Relaxed structures from a DFT study of an extra H atom in amorphous TiN

They can include metastable forms, forms that only their symmetry keeps from distorting, and reference structures, such as a clean host or a free molecule. Many lattices were held, and may come from another functional. Learned potentials proposed many of the starting structures, and made any amorphous part.

A cell of the glass with one added H atom (1 H, 60 N and 60 Ti atoms), relaxed in r2SCAN:
121
Lattice="11.0382 0.2259 -0.02 0.2262 10.638 0.0944 -0.0245 0.095 10.9159" pbc="T T T"
Ti 9.225 7.771 0.291
N 7.273 8.868 0.25
Ti 5.424 9.925 0.288
N 3.605 0.645 0.415
Ti 6.378 4.526 0.351
N 2.202 4.031 0.554
N 10.153 5.874 0.55
Ti 3.164 7.801 0.708
N 1.592 8.88 0.727
N 9.727 9.686 0.675
Ti 1.79 0.137 0.922
Ti 10.06 1.011 0.875
N 5.159 2.962 0.927
Ti 1.277 5.726 0.922
N 10.643 3.02 1.23
Ti 6.403 7.258 1.165
N 7.867 3.918 1.536
Ti 3.822 4.469 1.608
N 4.809 8.426 1.711
N 2.904 6.311 2.002
Ti 11.166 9.018 1.977
Ti 7.942 10.05 1.987
N 5.565 5.47 2.095
Ti 4.122 1.576 2.2
Ti 6.699 2.334 2.17
Ti 1.314 3.213 2.33
N 8.061 6.965 2.252
N 5.942 0.402 2.368
N 8.522 1.315 2.368
Ti 9.966 6.255 2.54
N 0.647 10.657 2.512
Ti 9.366 3.109 2.634
N 0.731 5.025 2.764
N 3.256 3.333 3.071
Ti 7.37 5.192 3.079
Ti 4.478 6.83 3.116
Ti 5.129 9.562 3.359
N 10.895 7.768 3.494
Ti 9.928 0.454 3.631
Ti 1.625 6.644 3.67
N 8.796 9.627 3.738
N 2.71 8.397 3.808
N 3.467 0.582 3.85
N 9.254 4.739 3.867
Ti 7.56 8.064 4.038
N 0.567 2.344 4.072
N 6.806 3.021 4.11
Ti 5.012 3.862 4.133
Ti 7.244 0.784 4.286
Ti 2.04 10.131 4.311
Ti 0.14 4.3 4.589
Ti 2.633 2.462 4.694
N 5.568 7.959 4.658
H 7.38 6.287 4.781
N 3.866 5.871 4.895
Ti 10.177 8.708 5.117
N 8.93 1.539 5.158
N 1.082 5.878 5.334
N 11.182 10.484 5.26
Ti 8.455 3.561 5.386
Ti 3.684 8.152 5.521
N 4.478 2.589 5.619
Ti 5.669 6.128 5.62
Ti 10.766 1.964 5.725
Ti 4.216 0.443 5.775
N 8.427 8.324 6.017
N 2.7 9.855 6.127
N 6.282 0.497 6.232
N 2.136 3.539 6.257
Ti 6.26 2.577 6.446
N 10.289 4.036 6.354
Ti 6.468 8.969 6.404
Ti 2.709 5.587 6.537
N 7.107 4.569 6.644
Ti 7.912 6.497 6.717
Ti 10.879 6.176 6.787
N 11.145 8.197 6.926
Ti 8.229 0.424 7.036
Ti 0.74 9.892 7.096
N 3.115 7.466 7.333
N 0.624 1.337 7.481
Ti 3.68 2.917 7.513
N 6.165 7.014 7.52
N 8.357 2.293 7.614
Ti 0.803 3.409 7.702
N 3.676 0.745 7.797
Ti 8.903 4.207 8.023
N 4.028 4.964 8.012
Ti 3.508 9.367 7.967
N 9.24 6.245 8.065
Ti 9.432 8.423 8.124
N 1.149 5.443 8.15
Ti 5.601 0.207 8.266
N 5.488 2.709 8.336
N 7.51 9.555 8.263
Ti 6.04 4.862 8.426
N 9.972 10.364 8.458
Ti 1.412 7.484 8.555
Ti 4.336 6.847 8.846
Ti 1.919 0.921 8.859
Ti 10.042 1.639 8.915
N 1.821 9.506 8.871
N 2.45 2.825 9.163
Ti 7.224 2.307 9.265
N 10.44 3.709 9.283
Ti 6.658 8.056 9.323
Ti 2.54 4.832 9.467
N 4.888 9.031 9.45
N 7.568 4.258 9.624
Ti 10.567 5.873 9.561
N 10.719 7.874 9.705
Ti 0.187 9.528 10.049
Ti 8.243 10.389 10.036
N 6.099 0.831 10.12
N 2.742 6.717 10.148
Ti 4.533 2.169 10.229
N 5.96 6.391 10.26
N 0.526 0.903 10.395
N 8.684 1.777 10.484
Ti 0.845 2.934 10.564
Ti 9.08 3.752 10.858

A cell of the glass after its guest was taken out (60 N and 60 Ti atoms), relaxed in r2SCAN:
120
Lattice="11.0382 0.2259 -0.02 0.2262 10.638 0.0944 -0.0245 0.095 10.9159" pbc="T T T"
N 7.251 8.863 0.245
Ti 9.193 7.762 0.3
Ti 5.411 9.918 0.318
N 3.579 0.646 0.426
Ti 6.381 4.519 0.36
N 10.125 5.897 0.538
N 2.176 4.038 0.581
N 9.675 9.73 0.624
N 1.547 8.873 0.742
Ti 3.133 7.8 0.774
Ti 1.759 0.135 0.918
Ti 10.03 1.059 0.866
N 5.121 2.992 0.914
Ti 1.235 5.735 0.907
Ti 6.376 7.263 1.15
N 10.624 3.055 1.232
N 7.86 3.939 1.551
Ti 3.799 4.482 1.662
N 4.806 8.413 1.725
Ti 11.084 9.081 1.929
Ti 7.932 10.118 1.968
N 5.551 5.457 2.112
N 2.897 6.303 2.052
Ti 4.103 1.583 2.21
Ti 6.677 2.357 2.19
N 8.036 6.931 2.191
Ti 1.269 3.257 2.347
N 0.393 0.056 2.396
N 5.914 0.402 2.369
N 8.514 1.374 2.395
Ti 9.944 6.345 2.599
Ti 9.368 3.196 2.663
N 0.654 5.065 2.764
N 3.228 3.336 3.112
Ti 7.339 5.218 3.084
Ti 4.535 6.818 3.191
Ti 5.055 9.556 3.376
N 11.008 7.876 3.457
Ti 9.908 0.471 3.625
Ti 1.638 6.687 3.645
N 8.808 9.613 3.69
N 3.408 0.574 3.853
N 2.892 8.34 3.852
N 9.14 4.83 4.013
Ti 7.576 8.036 3.969
N 0.521 2.425 4.082
N 6.741 3.006 4.152
Ti 4.934 3.909 4.203
Ti 7.203 0.789 4.288
Ti 2.082 10.042 4.346
Ti 0.089 4.39 4.611
Ti 2.595 2.448 4.716
N 5.662 7.991 4.708
N 4.135 5.752 5.029
Ti 10.188 8.681 5.055
N 8.915 1.435 5.194
N 11.214 10.482 5.23
N 1.275 5.87 5.315
Ti 8.383 3.376 5.399
N 4.442 2.531 5.643
Ti 3.783 8.116 5.588
Ti 10.759 1.973 5.707
Ti 5.951 6.163 5.74
Ti 4.226 0.417 5.789
Ti 8.592 6.126 5.821
N 8.42 8.162 5.931
N 2.716 9.811 6.145
N 6.282 0.445 6.226
N 2.176 3.533 6.313
N 10.268 4.054 6.353
Ti 6.218 2.564 6.468
Ti 6.593 8.833 6.491
N 7.136 4.614 6.589
Ti 2.844 5.534 6.565
Ti 11.029 6.261 6.753
N 11.179 8.223 6.908
Ti 8.218 0.468 7.042
Ti 0.723 9.898 7.085
N 3.141 7.437 7.381
N 0.608 1.351 7.475
N 8.327 2.344 7.575
Ti 3.66 2.841 7.562
N 6.077 7.046 7.581
Ti 0.773 3.426 7.7
N 3.662 0.73 7.814
N 9.284 6.252 7.858
Ti 8.872 4.254 7.987
Ti 9.363 8.337 7.998
Ti 3.486 9.359 7.993
N 4.048 4.941 8.158
N 1.187 5.428 8.184
Ti 5.6 0.189 8.268
N 5.482 2.7 8.349
N 7.52 9.499 8.252
Ti 6.079 5.017 8.373
N 9.94 10.362 8.422
Ti 1.407 7.493 8.594
Ti 1.883 0.915 8.873
Ti 10.025 1.66 8.91
Ti 4.28 6.848 8.943
N 1.79 9.51 8.877
N 2.427 2.811 9.193
Ti 7.21 2.331 9.258
N 10.411 3.744 9.27
Ti 6.594 8.045 9.307
Ti 2.511 4.826 9.511
Ti 10.529 5.903 9.508
N 4.87 9.041 9.469
N 7.563 4.313 9.594
N 10.652 7.887 9.664
Ti 11.165 9.765 9.993
Ti 8.21 10.387 10.013
N 6.107 0.826 10.133
Ti 4.551 2.107 10.249
N 2.689 6.713 10.218
N 5.907 6.37 10.274
N 0.485 0.918 10.387
N 8.666 1.811 10.471
Ti 0.813 2.947 10.565
Ti 9.074 3.8 10.859

A cell of the glass with one added H atom (1 H, 60 N and 60 Ti atoms), relaxed in r2SCAN:
121
Lattice="10.8722 -0.0837 -0.251 -0.084 10.8625 -0.0064 -0.2548 -0.0073 11.0238" pbc="T T T"
N 6.965 6.171 -0.108
N 0.892 8.446 0.125
Ti 5.539 4.809 0.322
Ti 7.317 10.565 0.426
N 0.045 0.618 0.457
Ti 10.218 2.506 0.606
N 9.384 4.47 0.623
Ti 10.34 9.433 0.602
N 5.664 0.52 0.663
N 3.597 3.855 0.707
Ti 4.176 1.871 0.798
N 8.382 1.6 0.943
N 1.523 5.841 0.909
Ti 5.33 7.716 1.238
N 9.361 7.675 1.207
Ti 2.606 9.036 1.221
N 2.8 0.22 1.306
N 5.972 3.057 1.34
Ti 1.833 3.976 1.444
Ti 8.093 6.187 1.623
Ti 7.847 3.426 1.856
N 4.864 5.916 1.999
Ti 0.253 6.879 1.951
Ti 0.983 0.63 2.291
N 10.158 10.175 2.448
N 6.932 7.688 2.499
Ti 6.113 1.252 2.611
Ti 4.544 3.925 2.624
Ti 2.982 6.361 2.591
N 4.204 8.979 2.59
Ti 8.963 0.856 2.718
N 0.49 2.604 2.658
N 1.61 7.943 2.708
Ti 8.614 8.776 2.741
N 7.359 10.415 2.696
Ti 3.701 0.074 3.133
N 4.121 2.029 3.084
Ti 10.091 3.871 3.331
N 2.67 4.498 3.31
N 8.092 5.078 3.263
N 7.632 2.231 3.518
Ti 5.929 9.17 3.54
N -0.058 5.773 3.614
Ti 6.187 6.171 3.666
Ti 2.279 2.618 3.882
N 1.789 10.607 3.956
Ti 2.618 8.668 4.245
N 5.529 0.272 4.441
N 5.53 4.336 4.359
N 9.391 8.248 4.45
N 3.26 6.791 4.589
Ti -0.153 9.927 4.555
Ti 7.449 3.856 4.74
Ti 9.26 6.276 4.654
N 9.409 0.431 4.856
Ti 7.413 0.833 5.034
Ti 1.262 6.147 5.023
N 6.112 7.771 5.053
Ti 4.934 2.342 5.218
N 9.615 3.456 5.167
Ti 3.728 4.867 5.156
N 1.462 2.005 5.542
Ti 10.489 1.88 5.785
Ti 2.29 0.139 5.878
Ti 4.42 7.567 5.994
N 8.056 5.428 6.133
N 3.45 9.29 6.059
N 6.944 2.407 6.153
N 2.045 4.816 6.256
N -0.159 6.383 6.416
Ti 5.042 10.541 6.439
Ti 7.379 8.274 6.525
N 0.407 10.391 6.529
N 3.945 1.28 6.626
Ti 0.241 8.329 6.743
N 4.401 4.008 6.83
N 7.158 10.36 6.761
Ti 9.255 10.37 6.79
Ti 2.548 2.898 6.896
Ti 8.523 3.644 7.133
N 9.308 8.38 7.251
Ti 9.149 6.324 7.52
N 9.428 1.496 7.592
Ti 0.595 4.908 7.559
Ti 7.428 1.363 7.819
Ti 3.33 5.492 7.904
N 4.054 7.284 7.875
Ti 3.153 8.994 8.135
N 6.809 7.701 8.267
N 9.771 4.423 8.442
Ti 1.04 10.647 8.39
Ti 5.313 3.661 8.466
N 1.236 8.43 8.476
N 4.836 10.243 8.505
Ti 3.675 1.033 8.599
N 1.832 1.895 8.663
N 7.231 3.289 8.83
Ti 6.739 9.69 8.781
Ti -0.017 2.647 8.902
N 1.65 5.486 9.144
Ti 10.305 8.316 9.165
N 4.59 5.164 9.455
Ti 5.278 7.161 9.497
Ti 9.495 0.407 9.583
N 7.334 0.596 9.62
N 9.29 6.619 9.562
N 2.568 10.45 9.655
N 4.611 2.353 9.763
Ti 2.626 3.564 9.841
H 9.414 2.28 9.878
Ti 8.102 4.8 9.984
N 8.79 9.471 10.049
Ti -0.019 5.082 10.344
Ti 1.88 7.17 10.29
Ti 7.924 7.723 10.464
Ti 4.397 9.993 10.467
Ti 6.544 2.174 10.558
Ti 1.551 1.043 10.666
N 0.763 3.192 10.748
N 6.088 8.828 10.693
N 3.556 8.036 10.761
